Relaxed structures from a DFT study of the gas-phase oxidative addition RhH(CO)3 + HI → RhH2I(CO)3

They can include metastable forms and fragments. Learned potentials proposed many of the starting structures.

A free molecule (3 C, 2 H, 1 I, 3 O and 1 Rh atoms, singlet), relaxed in ωB97X-D3(BJ):
10
pbc="F F F"
Rh 0.207 -0.064 -0.096
C -1.829 0.009 -0.05
O -2.955 0.064 0
C 0.489 1.549 -1.123
O 0.707 2.488 -1.711
C 0.417 -1.71 0.896
O 0.596 -2.66 1.479
H 1.765 -0.14 -0.163
H 0.281 -0.889 -1.427
I 0.321 1.353 2.194
